Relaxed structures: P63mc AlN(10-10) on P63/mmc LiO(10-10)

3 cells of AlN(10-10) on 2 of LiO(10-10), with [1-210] along [1-210]; the film is strained by +1.4% and +0.0% in the plane and −0.3% along its normal. The learned potential PET-MAD placed the film on the substrate, for up to three pairs of terminations. DFT then relaxed up to 6 Å on each side of the interface, with the rest of the substrate held and the rest of the film rigid, and the same atoms of each slab alone.

The strained slab of P63mc AlN(10-10) alone (42 Al and 42 N atoms), relaxed in r2SCAN+rVV10:
84
Lattice="3.1005 0 0 0 15.1248 0 0 0 30.24" pbc="T T F"
N 2.569 0.759 6.696
N 2.569 5.801 6.696
N 2.569 10.842 6.696
Al 2.569 4.049 6.888
Al 2.569 9.091 6.888
Al 2.569 14.133 6.888
Al 1.019 1.367 7.446
Al 1.019 6.409 7.446
Al 1.019 11.45 7.446
N 1.019 3.281 7.512
N 1.019 8.323 7.512
N 1.019 13.364 7.512
N 1.019 0.789 9.321
N 1.019 5.831 9.321
N 1.019 10.873 9.321
Al 1.019 3.934 9.35
Al 1.019 8.976 9.35
Al 1.019 14.017 9.35
Al 2.57 1.388 10.194
N 2.57 3.306 10.203
Al 2.57 6.43 10.194
N 2.57 8.348 10.203
Al 2.57 11.471 10.194
N 2.57 13.39 10.203
N 2.57 0.791 11.996
Al 2.57 3.922 11.995
N 2.57 5.833 11.996
Al 2.57 8.964 11.995
N 2.57 10.874 11.996
Al 2.57 14.005 11.995
Al 1.019 1.401 12.888
N 1.02 3.312 12.886
Al 1.019 6.443 12.888
N 1.02 8.353 12.886
Al 1.019 11.485 12.888
N 1.02 13.395 12.886
N 1.02 0.791 14.674
Al 1.02 3.922 14.673
N 1.02 5.833 14.674
Al 1.02 8.964 14.673
N 1.02 10.874 14.674
Al 1.02 14.005 14.673
Al 2.569 1.401 15.566
N 2.57 3.312 15.564
Al 2.569 6.443 15.566
N 2.57 8.353 15.564
Al 2.569 11.485 15.566
N 2.57 13.395 15.564
N 2.57 0.791 17.353
Al 2.57 3.922 17.351
N 2.57 5.833 17.353
Al 2.57 8.964 17.351
N 2.57 10.874 17.353
Al 2.57 14.005 17.351
Al 1.019 1.401 18.244
N 1.02 3.312 18.242
Al 1.019 6.443 18.244
N 1.02 8.353 18.242
Al 1.019 11.485 18.244
N 1.02 13.395 18.242
N 1.019 0.783 20.035
Al 1.019 3.909 20.036
N 1.019 5.825 20.035
Al 1.019 8.95 20.036
N 1.019 10.866 20.035
Al 1.019 13.992 20.036
Al 2.569 1.415 20.878
N 2.569 3.31 20.911
Al 2.569 6.456 20.878
N 2.569 8.352 20.911
Al 2.569 11.498 20.878
N 2.569 13.393 20.911
N 2.569 0.762 22.727
N 2.569 5.803 22.727
N 2.569 10.845 22.727
Al 2.569 3.89 22.782
Al 2.569 8.932 22.782
Al 2.569 13.973 22.782
Al 1.018 1.528 23.345
Al 1.018 6.57 23.345
Al 1.018 11.612 23.345
N 1.018 3.28 23.533
N 1.018 8.322 23.533
N 1.018 13.363 23.533
